Relaxed structures: amorphous C78Si17N5 at 2.451 g/cm³

A learned potential made each cell by melting and quenching, and DFT then relaxed it at 0 K.

A cell of the glass, at a fixed density (C77N4Si17), relaxed in r2SCAN+rVV10:
98
Lattice="9.9599 0 0 0 9.9599 0 0 0 9.9599" pbc="T T T"
C 5.439 1.475 0.022
C 4.125 3.683 0.037
C 2.203 1.066 0.098
C 9.489 5.46 0.131
N 9.492 8.509 0.426
C 0.976 1.353 0.711
C 0.64 4.872 0.674
C 0.818 8.142 0.657
Si 3.78 1.265 0.916
C 4.873 8.202 0.944
C 8.37 5.41 1.047
C 3.478 3.163 1.131
C 3.552 7.74 1.111
C 6.283 1.735 1.227
Si 7.931 1.021 1.255
C 7.52 6.643 1.269
C 1.549 4.522 1.457
Si 8.585 8.12 1.897
C 1.29 8.114 2.026
C 0.552 1.671 2.063
C 2.583 3.853 2.056
C 8.115 4.448 2.133
C 9.232 2.123 2.17
C 2.681 8.007 2.266
C 5.925 2.003 2.516
C 8.264 3.017 2.503
Si 5.734 8.745 2.485
C 7.518 9.499 2.456
C 6.85 6.344 2.557
C 0.186 8.076 2.932
Si 4.309 1.19 3.044
C 7.262 5.108 3.053
C 7.152 2.262 3.309
C 5.992 7.146 3.298
C 2.682 3.566 3.482
C 4.704 9.52 3.814
C 3.299 2.425 3.908
Si 7.461 0.535 4.139
Si 3.185 8.27 4.064
Si 0.557 1.509 4.165
C 6.808 4.68 4.293
C 0.278 8.089 4.335
C 5.353 6.595 4.41
C 1.866 4.076 4.668
C 5.77 9.892 4.845
C 0.743 3.261 4.87
C 5.743 5.327 4.851
C 1.679 0.263 5.001
Si 7.009 3.041 4.96
C 4.062 6.925 5.096
C 9.274 7.425 5.088
C 1.495 8.675 5.071
C 3.386 2.046 5.309
C 8.911 1.202 5.362
C 3.662 5.522 5.608
C 2.723 0.917 5.735
C 4.736 4.676 5.671
C 2.34 4.911 5.758
C 8.53 6.728 5.815
C 9.837 3.553 5.923
C 8.583 2.712 6.011
Si 4.948 2.709 6.066
C 5.295 9.694 6.131
C 8.189 5.737 6.709
Si 4.464 8.049 6.658
C 0.295 4.521 6.921
C 1.676 4.949 6.986
Si 1.344 8.224 7.046
Si 9.417 0.65 7.115
C 5.163 0.742 7.218
C 7.049 5.143 7.225
Si 3.291 0.418 7.419
C 7.925 2.716 7.404
N 3 8.664 7.433
C 9.335 5.371 7.543
N 9.757 8.973 7.543
C 7.143 3.78 7.822
C 5.947 5.855 7.776
C 5.513 7.189 7.878
C 7.992 1.42 8.174
C 2.071 5.779 8.168
C 0.769 1.42 8.277
C 1.073 6.828 8.465
Si 6.388 0.535 8.578
C 2.096 1.133 8.622
C 5.383 4.961 8.704
C 9.58 6.292 8.706
C 6.052 3.701 8.751
Si 8.804 8.212 8.798
C 3.121 5.929 9.092
N 7.177 8.93 9.083
C 4.192 4.979 9.359
C 8.671 1.417 9.545
C 0.068 1.551 9.537
C 5.232 2.868 9.469
Si 6.035 7.684 9.614
C 1.593 7.524 9.65
C 2.856 7.068 9.954

A cell of the glass, at a fixed density (C79N6Si17), relaxed in r2SCAN+rVV10:
102
Lattice="10.0769 0 0 0 10.0769 0 0 0 10.0769" pbc="T T T"
C 6.323 9.716 0.043
C 7.81 7.737 0.144
C 6.573 8.324 0.215
C 1.096 2.254 0.308
C 3.642 2.304 0.278
Si 5.121 7.338 0.431
C 8.433 1.95 0.59
C 5.197 0.261 0.688
C 2.403 1.733 0.724
C 5.083 1.773 0.667
C 9.902 1.752 0.718
C 8.132 6.472 0.724
C 5.799 5.585 0.755
C 7.255 5.416 0.934
C 7.33 2.933 1.117
C 9.451 6.369 1.103
Si 0.573 7.708 1.063
Si 2.409 10.013 1.076
C 9.121 0.898 1.425
C 7.86 4.254 1.431
C 4.2 9.628 1.617
C 4.995 5.142 1.721
C 9.985 5.299 1.774
C 1.916 6.604 1.761
C 4.621 8.192 2.025
C 9.142 4.25 2.089
C 1.309 5.415 2.148
C 5.479 1.867 2.174
C 6.749 2.395 2.379
C 9.027 9.963 2.371
C 0.099 8.968 2.507
N 1.499 9.543 2.501
C 4.152 5.208 2.704
Si 3.426 6.965 2.694
C 3.949 0.177 3.038
C 1.861 4.382 3.018
C 9.633 3.415 3.136
C 4.798 1.227 3.266
C 3.24 4.29 3.374
Si 5.89 8.541 3.488
C 7.458 2.273 3.59
C 0.899 3.536 3.618
C 6.661 6.913 3.697
Si 7.789 9.852 3.804
C 8.787 2.641 3.931
Si 2.442 9.255 3.918
C 6.804 5.74 4.015
N 2.995 7.553 4.236
C 3.643 3.468 4.458
Si 9.748 8.602 4.503
C 5.341 1.618 4.625
C 6.853 1.421 4.655
C 1.309 2.822 4.774
C 2.636 2.794 5.111
C 5.011 3.115 5.068
N 1.194 9.321 5.141
N 5.13 8.708 5.166
C 9.171 2.25 5.257
Si 6.107 4.649 5.257
Si 4.016 7.337 5.623
C 0.387 2.262 5.702
C 4.836 0.977 5.901
N 9.812 7.41 5.878
C 4.873 5.689 6.191
C 5.07 9.653 6.167
Si 7.651 2.22 6.268
C 7.415 4.071 6.356
Si 3.243 1.851 6.487
Si 1.142 8.291 6.576
C 4.948 2.504 6.672
C 0.711 1.663 7.016
Si 8.766 6.57 7.087
C 2.914 7.758 7.064
C 8.332 4.651 7.184
C 7.212 7.486 7.285
C 1.959 1.229 7.513
C 4.632 5.284 7.481
C 6.159 8.114 7.49
C 5.068 8.997 7.476
C 9.625 1.308 7.829
C 8.429 2.218 8.074
C 8.977 3.703 8.123
C 3.738 8.678 8.186
C 9.623 0.051 8.301
Si 3.335 6.383 8.254
C 0.62 9.077 8.251
Si 5.135 3.595 8.399
C 10.007 6.633 8.478
C 0.641 5.454 8.686
Si 2.227 9.882 8.737
C 0.034 4.093 8.816
C 2.035 5.31 8.853
C 8.494 9.645 9.018
C 2.325 3.985 9.249
C 0.119 7.963 9.183
C 7.555 1.733 9.337
N 3.944 7.636 9.275
C 7.343 0.291 9.352
C 1.088 3.348 9.527
C 3.597 3.375 9.455
C 8.808 8.413 9.54
C 6.328 2.576 9.931

A cell of the glass, at a fixed density (C77N4Si17), relaxed in r2SCAN+rVV10:
98
Lattice="9.9599 0 0 0 9.9599 0 0 0 9.9599" pbc="T T T"
C 7.467 4.708 0.185
C 0.501 9.748 0.203
C 1.115 1.051 0.348
C 4.603 0.966 0.511
C 9.183 2.652 0.52
C 5.651 7.999 0.605
C 7.997 1.953 0.673
C 6.209 6.682 0.716
C 7.865 0.503 0.81
C 6.699 2.485 0.783
Si 9.225 4.453 0.767
C 4.151 7.775 0.854
C 5.808 1.384 1.111
C 6.489 3.887 1.118
C 2.053 6.165 1.312
C 0.782 8.957 1.325
C 3.217 3.265 1.367
C 6.698 0.351 1.55
C 1.904 1.078 1.499
Si 3.683 9.506 1.506
C 5.328 4.567 1.804
C 0.718 6.431 1.762
C 0.13 7.696 1.773
C 5.587 6.066 1.899
C 2.59 2.21 2.083
C 4.252 6.818 2.088
C 1.792 9.688 2.141
C 3.844 4.25 2.183
C 3.105 5.788 2.239
C 9.745 5.388 2.346
Si 6.315 8.819 2.383
C 8.81 7.532 2.46
C 6.413 3.924 2.716
C 8.541 6.184 2.667
C 4.62 9.125 3.123
Si 6.889 5.617 3.301
C 4.037 7.745 3.275
C 7.952 8.43 3.311
C 2.875 2.346 3.445
C 3.676 3.619 3.597
C 2.609 5.916 3.668
Si 5.467 2.777 3.892
Si 1.634 9.806 4.04
Si 0.795 5.491 4.058
C 3.036 7.309 4.052
Si 8.352 0.013 4.404
C 2.888 4.595 4.378
Si 4.518 0.51 4.455
C 2.683 1.352 4.513
N 0.098 0.203 4.783
C 6.798 6.105 5.029
Si 8.142 7.357 4.96
C 2.271 8.237 4.97
C 1.76 4.271 5.115
C 9.911 6.656 5.251
N 5.899 3.323 5.426
C 1.188 7.426 5.715
C 1.387 3.168 5.897
C 2.233 1.865 5.964
C 4.473 9.393 6.011
C 3.284 8.595 6.086
Si 6.419 4.799 6.155
Si 0.415 0.765 6.482
C 0.12 3.37 6.518
Si 9.735 5.253 6.69
Si 8.148 8.809 6.831
C 3.487 1.903 6.907
Si 5.361 2.556 6.916
C 9.312 2.256 6.971
C 1.678 7.163 6.965
C 5.323 9.342 7.14
C 2.919 7.857 7.217
C 6.838 1.456 7.403
N 8.115 5.288 7.441
C 7.986 2.325 7.528
C 6.687 9.937 7.456
N 5.79 4.136 7.685
C 1.033 6.158 7.737
C 9.688 9.465 7.661
C 3.269 1.958 8.259
Si 7.812 6.832 8.3
C 4.906 8.623 8.271
Si 7.373 3.931 8.384
C 3.727 7.863 8.364
C 6.981 9.373 8.885
C 2.529 3.056 8.984
C 1.36 5.848 9.015
C 9.472 9.552 9.071
C 5.874 8.704 9.311
C 1.191 3.402 9.403
C 4.128 1.872 9.455
C 0.689 4.666 9.564
C 3.398 7.287 9.623
C 8.19 9.579 9.649
C 7.094 6.115 9.832
C 0.453 2.292 9.946
C 3.498 3.114 9.947
C 2.31 6.489 9.907

A cell of the glass, at a fixed density (C79N6Si17), relaxed in r2SCAN+rVV10:
102
Lattice="10.0769 0 0 0 10.0769 0 0 0 10.0769" pbc="T T T"
C 2.944 4.169 0.024
C 9.851 0.567 0.207
C 6.225 9.733 0.24
C 8.487 0.113 0.432
C 4.387 3.642 0.41
C 0.549 4.59 0.403
C 1.641 3.688 0.484
C 9.852 6.732 0.451
C 8.364 3.487 0.835
Si 5.904 4.779 0.832
C 0.298 8.015 0.78
C 10.042 1.741 0.926
C 8.79 6.108 1.041
C 9.262 4.617 1.131
Si 7.349 7.48 1.095
C 6.361 0.676 1.18
C 7.775 1.02 1.197
C 1.306 2.396 1.214
C 2.486 1.563 1.486
C 8.662 2.175 1.537
Si 4.033 2.511 1.868
C 5.212 1.041 2.084
C 0.427 8.296 2.107
C 2.718 0.379 2.158
C 4.115 0.007 2.272
N 6.243 4.904 2.51
C 4.385 8.802 2.785
Si 9.84 4.778 3.006
Si 6.232 8.367 2.978
Si 1.389 3.025 3.107
Si 1.781 9.115 3.074
Si 9.698 7.121 3.26
C 3.302 8.039 3.292
C 3.231 3.214 3.391
Si 8.846 2.241 3.526
Si 5.704 6.229 3.522
Si 5.924 1.14 3.883
N 0.397 1.808 3.912
N 8.611 3.905 3.878
Si 6.981 4.262 3.957
Si 3.566 6.543 4.274
Si 8.103 8.376 4.41
C 5.989 2.868 4.627
C 3.554 3.551 4.674
C 7.716 1.25 4.766
N 1.27 9.342 4.78
N 6.576 5.613 4.945
C 4.973 0.138 5.12
C 8.556 0.056 5.139
C 2.235 5.568 5.131
Si 0.309 0.635 5.221
Si 0.511 7.82 5.246
C 4.822 3.458 5.382
C 2.487 4.214 5.438
C 6.85 2.126 5.597
C 1.162 6.188 5.793
Si 5.131 5.439 5.89
N 4.605 9.49 5.957
C 8.943 8.036 6.198
C 1.792 3.465 6.395
C 0.271 5.341 6.463
C 8.54 9.416 6.451
C 4.891 2.795 6.713
C 0.517 3.964 6.765
C 0.311 1.247 6.928
C 6.246 2.24 6.89
C 2.431 2.388 7.135
C 9.143 5.707 7.11
C 8.622 6.998 7.16
C 9.264 1.956 7.537
C 3.83 2.389 7.507
C 9.486 3.411 7.51
C 4.86 5.678 7.625
C 1.545 1.479 7.656
C 8.096 9.814 7.711
C 8.676 4.58 7.863
C 8.15 1.229 7.969
C 6.893 1.972 8.11
C 7.785 7.332 8.238
C 1.75 0.435 8.604
C 7.766 8.741 8.592
C 2.986 9.835 8.603
C 4.32 1.773 8.739
C 4.216 5.859 8.751
C 3.124 8.475 8.814
C 7.728 4.862 8.863
C 4.181 0.429 8.996
C 7.276 6.199 9.002
C 1.998 7.737 9.173
C 4.498 8.226 9.229
C 6.442 2.733 9.266
C 2.988 5.391 9.391
C 4.993 6.953 9.382
C 5.105 2.726 9.499
C 1.947 6.325 9.451
C 0.796 9.934 9.487
C 5.037 9.487 9.595
C 0.989 8.59 9.747
C 7.295 3.799 9.928
C 0.761 5.87 10.009
C 7.571 9.11 10.02
C 6.22 6.462 10.052
